Relaxed structures: AlAs0.5625Sb0.4375/Zn0.125Mg0.875S0.625Te0.375 on InP(110)

Each layer is strained to the substrate's lattice, and an alloy is one quasirandom cell.

Bulk Zn0.125Mg0.875S0.625Te0.375, strained in its (110) plane (14 Mg, 10 S, 6 Te and 2 Zn atoms), relaxed in r2SCAN+rVV10:
32
Lattice="8.3226 0 0 0 11.77 0 0 0 8.3827" pbc="T T T"
Mg 8.303 5.623 0.87
Zn 4.135 5.665 0.909
Mg 3.977 0.149 1.033
Mg 0.174 0.191 1.018
S 2.136 4.373 0.977
S 6.152 4.365 0.98
S 2.069 10.39 0.953
Te 6.24 10.372 0.977
Mg 6.207 2.879 2.935
Mg 2.092 9.03 2.954
S 4.091 1.589 3.063
S 0.065 1.655 3.053
Mg 2.118 3.097 3.104
Te 4.095 7.137 3.116
Te 0.073 7.206 3.092
Mg 6.238 8.823 3.195
Mg 0.017 0.421 5.227
Mg 4.147 0.372 5.229
S 2.162 4.325 5.292
Te 6.207 4.341 5.28
Te 2.072 10.374 5.323
Mg 0.229 5.809 5.428
Zn 4.014 5.785 5.409
Te 6.253 10.412 5.371
Mg 2.136 2.98 7.349
S 4.105 1.548 7.399
S 0.072 1.631 7.396
S 4.077 7.116 7.39
S 0.046 7.233 7.401
Mg 6.198 8.448 7.352
Mg 6.216 2.776 7.518
Mg 2.08 8.664 7.53

A superlattice of the two layers (32 Al, 18 As, 28 Mg, 20 S, 14 Sb, 12 Te and 4 Zn atoms), relaxed in r2SCAN:
128
Lattice="8.3226 0 0 0 11.77 0 0 0 33.4095" pbc="T T T"
Al 0.111 0.081 1.034
Al 4.148 5.879 1.05
As 2.083 10.395 1.033
Sb 6.244 10.365 0.978
Al 4.057 0.072 1.1
As 2.074 4.545 1.085
As 6.246 4.562 1.072
Al 0.011 5.902 1.117
As 0.028 1.676 2.941
As 4.133 1.672 3.015
Al 6.238 3.028 2.984
As 0.037 7.468 3.029
As 4.124 7.464 2.954
Al 2.089 8.919 2.993
Al 2.084 3.104 3.072
Al 6.233 8.803 3.081
Al 8.322 0.274 4.974
Al 0.126 5.997 5.023
Al 4.043 6.03 4.971
Al 4.154 0.369 5.133
As 2.103 4.518 5.112
Sb 6.227 4.54 5.141
Sb 2.102 10.487 5.133
Sb 6.213 10.488 5.11
Sb 0.022 1.673 7.235
Al 2.165 3.221 7.249
Sb 0.046 7.446 7.24
Sb 4.118 7.444 7.228
Al 6.244 8.978 7.245
As 4.118 1.692 7.268
Al 6.137 3.123 7.378
Al 2.081 9.105 7.381
Al 4.056 0.249 9.322
Al 0.114 0.162 9.416
As 2.093 4.536 9.365
As 6.225 4.543 9.389
Al 0.006 5.904 9.389
Al 4.151 5.925 9.41
As 2.107 10.493 9.405
Sb 6.224 10.483 9.384
As 4.129 1.687 11.336
Al 6.239 3.008 11.312
As 0.037 7.459 11.314
As 4.122 7.457 11.339
Al 2.094 8.897 11.304
As 0.033 1.684 11.352
Al 2.086 3.102 11.388
Al 6.229 8.782 11.397
Al 0.129 6.055 13.337
Al 0.003 0.262 13.363
Al 4.148 0.339 13.41
As 2.09 4.554 13.413
Sb 6.239 4.579 13.446
Al 4.04 6.048 13.351
Sb 6.214 10.459 13.448
Sb 2.1 10.452 13.47
As 4.11 1.661 15.492
Al 2.174 3.143 15.474
Al 6.245 8.883 15.549
Sb 0.025 1.644 15.61
Al 6.118 3.036 15.597
Sb 0.05 7.387 15.606
Sb 4.114 7.364 15.657
Al 2.079 9.029 15.711
Mg 8.307 5.419 17.527
Mg 3.965 0.209 17.645
S 2.18 4.213 17.57
S 6.113 4.205 17.6
Zn 4.138 5.618 17.589
S 2.108 10.334 17.651
Te 6.205 10.363 17.731
Mg 0.187 0.095 17.882
Mg 6.204 2.726 19.596
Mg 2.11 8.805 19.574
S 4.082 1.476 19.771
Mg 2.126 2.974 19.792
Te 0.07 7.007 19.768
Mg 6.222 8.609 19.82
S 0.072 1.56 19.86
Te 4.089 6.941 19.875
Mg 4.138 0.217 21.919
Te 2.072 10.2 21.939
Mg 0.023 0.253 21.981
S 2.148 4.181 21.999
Te 6.204 4.179 21.96
Te 6.25 10.244 21.986
Mg 0.213 5.667 22.142
Zn 4.014 5.622 22.164
Mg 6.216 8.315 24.007
S 4.096 1.388 24.092
S 0.068 1.464 24.128
Mg 2.123 2.826 24.053
S 4.093 6.98 24.114
S 0.055 7.089 24.117
Mg 6.211 2.623 24.206
Mg 2.094 8.527 24.179
Zn 4.139 5.51 26.001
Mg 8.312 5.486 25.982
S 2.078 10.218 26.013
Te 6.24 10.218 26.021
Mg 0.184 0.015 26.122
S 2.134 4.22 26.063
S 6.164 4.213 26.051
Mg 3.976 11.766 26.118
Mg 6.213 2.725 27.999
Mg 2.092 8.836 28.001
S 4.093 1.447 28.144
S 0.066 1.505 28.133
Mg 2.113 2.937 28.188
Te 4.095 6.958 28.221
Mg 6.227 8.65 28.22
Te 0.064 7.026 28.254
Mg 0.021 0.269 30.291
Mg 4.154 0.274 30.337
Te 2.091 10.265 30.318
S 2.15 4.138 30.397
Te 6.198 4.124 30.379
Te 6.245 10.3 30.357
Zn 4.015 5.589 30.503
Mg 0.204 5.607 30.599
S 4.1 7.063 32.419
Mg 6.218 8.442 32.414
S 0.072 1.428 32.517
Mg 2.107 2.88 32.526
S 0.051 7.144 32.538
Mg 2.1 8.616 32.548
S 4.112 1.413 32.579
Mg 6.247 2.69 32.716
